Relaxed structures: I41/amd Sn(110) on Pbca ZnAs(001)

9 cells of Sn(110) on 3 of ZnAs(001), with [1-15] along [110]; the film is strained by +2.6% and +0.9% in the plane and −1.0% along its normal. The learned potential PET-MAD placed the film on the substrate, for up to three pairs of terminations. DFT then relaxed up to 6 Å on each side of the interface, with the rest of the substrate held and the rest of the film rigid, and the same atoms of each slab alone.

The strained slab of I41/amd Sn(110) alone (Sn54), relaxed in r2SCAN+rVV10:
54
Lattice="5.6609 7.2148 0 -11.3219 7.2148 0 0 0 24" pbc="T T F"
Sn -2.097 2.453 6.949
Sn 2.307 3.255 6.946
Sn -5.87 4.859 6.947
Sn -1.467 5.66 6.949
Sn 2.936 6.461 6.948
Sn -9.645 7.263 6.95
Sn -5.243 8.064 6.949
Sn -0.837 8.866 6.947
Sn -4.615 11.272 6.952
Sn 0.169 1.998 8.831
Sn -3.606 4.403 8.832
Sn 0.799 5.204 8.831
Sn -7.38 6.805 8.832
Sn -2.976 7.609 8.831
Sn 1.426 8.41 8.832
Sn -6.753 10.013 8.834
Sn -2.346 10.815 8.83
Sn -6.123 13.221 8.834
Sn -1.533 4.128 11.019
Sn 2.87 4.93 11.019
Sn -5.307 6.532 11.019
Sn -0.904 7.335 11.019
Sn 3.5 8.137 11.019
Sn -9.08 8.939 11.019
Sn -4.678 9.74 11.019
Sn -0.275 10.541 11.019
Sn -4.049 12.946 11.02
Sn 0.092 0.323 13.004
Sn -3.682 2.728 13.004
Sn 0.721 3.529 13.004
Sn -7.456 5.133 13.004
Sn -3.053 5.934 13.004
Sn 1.35 6.736 13.004
Sn -6.827 8.339 13.004
Sn -2.424 9.141 13.004
Sn -6.198 11.546 13.004
Sn -1.544 2.656 15.139
Sn -5.317 5.061 15.139
Sn -0.915 5.863 15.139
Sn 3.488 6.665 15.139
Sn -9.091 7.466 15.139
Sn -4.689 8.268 15.139
Sn -0.286 9.07 15.139
Sn -8.463 10.673 15.139
Sn -4.06 11.475 15.139
Sn 0.669 2.081 17.022
Sn -3.106 4.486 17.022
Sn 1.297 5.288 17.022
Sn -6.879 6.891 17.022
Sn -2.476 7.693 17.022
Sn 1.927 8.494 17.022
Sn -6.25 10.098 17.022
Sn -1.848 10.899 17.022
Sn -5.621 13.304 17.022
